Relaxed structures from a DFT study of these cases:
- the reaction O-H* + HfI4 → O-HfI3* + HI on methylated amorphous SiO2 (a model of SiOCH), with 2.8 Si-CH3 and 1.4 OH per nm²
- HfI4 adsorbed on methylated amorphous SiO2 (a model of SiOCH), with 2.8 Si-CH3 and 1.4 OH per nm²

They can include metastable forms and reference structures, such as a clean host or a free molecule. Learned potentials proposed many of the starting structures, and made any amorphous part.

A slab (C4H19HfI3O56Si29), relaxed in r2SCAN+rVV10 with the first 34 atoms held:
112
Lattice="12.0481 0 0 -0.1842 12.0409 0 0 0 30" pbc="T T F"
H 6.495 8.504 6
H 1.397 2.37 6.221
H 5.891 4.253 6.189
H 11.44 11.547 6.236
O 0.269 11.59 6.618
O 0.771 2.226 6.933
O 8.161 3.645 7.092
H 10.634 4.226 7.212
Si 6.606 3.958 7.436
Si 6.571 8.685 7.449
Si 0.771 0.764 7.654
O 7.192 10.182 7.744
H 2.94 4.14 7.884
Si 9.444 3.98 8.027
O 5.941 2.668 8.148
O 7.549 7.546 8.092
O 5.076 8.57 8.086
O 2.237 0.405 8.21
O 6.488 5.182 8.481
O 9.145 0.083 8.704
O 11.695 0.874 8.784
O 9.067 5.368 8.81
O 3.884 10.753 8.875
O 9.703 2.679 8.951
Si 7.654 6.183 8.968
Si 7.948 10.878 9.001
Si 3.326 0.06 9.347
Si 10.2 1.178 9.301
Si 4.285 9.267 9.312
O 8.806 9.659 9.647
O 2.968 8.441 9.835
O 6.863 11.426 10.101
O 5.329 9.28 10.562
O 2.308 11.819 10.685
Si 3.016 4.299 9.331
O 3.016 5.894 9.466
O 4.473 1.163 9.662
Si 5.366 2.514 9.67
O 4.384 3.745 9.99
O 1.802 3.601 10.152
O 7.309 6.463 10.517
Si 2.852 7.023 10.58
O 6.535 2.623 10.81
O 10.327 1.09 10.904
Si 9.204 9.48 11.212
O 1.411 6.79 11.289
O 11.73 3.265 11.544
O 10.683 10.029 11.475
O 4.139 7.031 11.582
Si 1.303 3.318 11.669
O 9.022 7.967 11.72
Si 7.094 11.467 11.715
Si 10.467 2.341 11.921
O 9.038 3.159 11.866
Si 4.971 8.4 11.919
Si 7.578 2.411 12.037
Si 7.676 7.091 11.953
Si 2.008 0.294 12.134
O 7.939 0.846 12.064
O 8.18 10.353 12.096
O 1.967 1.928 12.211
O 0.316 11.834 12.343
O 6.412 7.967 12.516
O 1.69 4.575 12.646
O 5.866 11.268 12.745
Si 1.16 6.122 12.754
Si 11.436 10.601 12.782
O 3.981 9.245 12.871
O 8 5.962 13.037
O 0.268 9.353 13.294
O 2.742 11.611 13.252
O 10.754 1.822 13.413
O 11.697 6.128 13.35
O 7.076 2.758 13.54
H 9.204 3.893 13.739
O 1.931 7.173 13.74
O 10.394 11.238 13.875
Si 3.357 10.278 13.958
Si 1.134 8.476 14.353
Si 5.963 11.248 14.412
Si 10.299 0.693 14.472
O 9.16 4.275 14.626
Si 8.498 5.772 14.579
H 7.045 9.115 14.725
H 8.274 10.37 14.716
O 8.771 1.008 14.849
O 6.22 0.731 14.928
Si 7.37 1.869 14.915
Si 11.3 6.477 14.932
O 2.264 9.499 14.878
O 9.71 6.805 14.953
O 4.531 10.714 14.95
C 7.27 10.13 15.054
H 6.223 5.483 15.441
O 0.061 7.846 15.384
H 11.413 4.162 15.729
C 7.103 6.055 15.737
H 6.836 7.114 15.726
O 11.218 0.856 15.801
H 0.875 5.039 16.048
C 11.833 5.116 16.046
H 7.249 10.149 16.146
I 2.703 1.934 16.177
C 7.232 2.773 16.502
H 6.33 3.384 16.537
H 8.096 3.395 16.713
H 7.362 5.792 16.763
H 11.517 5.307 17.073
Hf 0.428 0.951 17.203
H 7.143 2.017 17.286
I 0.609 10.5 18.097
I 11.447 2.493 19.146

A slab (C4H20HfI4O56Si29), relaxed in r2SCAN+rVV10 with the first 34 atoms held:
114
Lattice="12.0481 0 0 -0.1842 12.0409 0 0 0 30" pbc="T T F"
H 6.495 8.504 6
H 1.397 2.37 6.221
H 5.891 4.253 6.189
H 11.44 11.547 6.236
O 0.269 11.59 6.618
O 0.771 2.226 6.933
O 8.161 3.645 7.092
H 10.634 4.226 7.212
Si 6.606 3.958 7.436
Si 6.571 8.685 7.449
Si 0.771 0.764 7.654
O 7.192 10.182 7.744
H 2.94 4.14 7.884
Si 9.444 3.98 8.027
O 5.941 2.668 8.148
O 7.549 7.546 8.092
O 5.076 8.57 8.086
O 2.237 0.405 8.21
O 6.488 5.182 8.481
O 9.145 0.083 8.704
O 11.695 0.874 8.784
O 9.067 5.368 8.81
O 3.884 10.753 8.875
O 9.703 2.679 8.951
Si 7.654 6.183 8.968
Si 7.948 10.878 9
Si 3.326 0.06 9.346
Si 10.2 1.178 9.301
Si 4.285 9.267 9.312
O 8.806 9.659 9.647
O 2.968 8.441 9.835
O 6.863 11.426 10.101
O 5.329 9.28 10.562
O 2.308 11.819 10.685
Si 3.021 4.3 9.329
O 3.017 5.894 9.466
O 4.471 1.164 9.66
Si 5.366 2.512 9.671
O 4.389 3.747 9.99
O 1.809 3.595 10.146
O 7.314 6.457 10.519
Si 2.85 7.023 10.58
O 6.527 2.607 10.821
O 10.332 1.097 10.902
Si 9.202 9.48 11.213
O 1.405 6.785 11.282
O 11.729 3.283 11.532
O 10.677 10.038 11.485
O 4.135 7.033 11.583
Si 1.304 3.322 11.662
O 9.024 7.966 11.717
Si 7.094 11.467 11.716
O 9.027 3.17 11.841
Si 10.459 2.367 11.895
Si 4.97 8.401 11.92
Si 7.579 2.404 12.041
Si 7.68 7.088 11.956
Si 2.01 0.292 12.135
O 7.954 0.84 12.074
O 8.174 10.347 12.096
O 1.953 1.928 12.213
O 0.319 11.831 12.359
O 6.412 7.962 12.512
O 1.698 4.575 12.64
O 5.862 11.277 12.74
Si 1.164 6.122 12.752
Si 11.431 10.603 12.794
O 3.983 9.248 12.874
O 8.011 5.97 13.048
O 2.751 11.614 13.249
O 0.24 9.35 13.324
O 10.734 1.85 13.392
O 11.71 6.107 13.366
O 7.101 2.746 13.552
H 9.187 3.898 13.749
O 1.939 7.184 13.723
O 10.384 11.265 13.875
Si 3.358 10.282 13.961
Si 10.294 0.719 14.449
Si 1.138 8.473 14.36
Si 5.969 11.237 14.408
O 9.157 4.276 14.637
Si 8.507 5.781 14.593
H 7.067 9.102 14.639
H 8.278 10.371 14.75
O 6.254 0.714 14.932
O 8.806 1.036 14.926
Si 7.376 1.874 14.943
O 2.259 9.508 14.877
O 4.533 10.719 14.95
Si 11.319 6.457 14.952
O 9.731 6.8 14.968
C 7.264 10.101 15.03
H 0.056 1.578 15.399
O 0.092 7.817 15.399
H 6.237 5.494 15.464
O 11.37 1.008 15.702
C 7.113 6.078 15.747
H 6.838 7.134 15.713
H 11.302 4.179 15.877
H 0.868 4.915 15.962
C 11.844 5.102 16.074
H 7.202 10.064 16.121
I 2.333 1.439 16.548
C 7.177 2.79 16.511
H 6.239 3.347 16.522
H 8.001 3.463 16.727
H 7.372 5.84 16.779
H 11.673 5.383 17.115
H 7.122 2.043 17.307
I 10.449 10.268 17.364
Hf 0.043 0.464 17.799
I 10.561 2.39 18.863
I 1.199 11.631 19.964
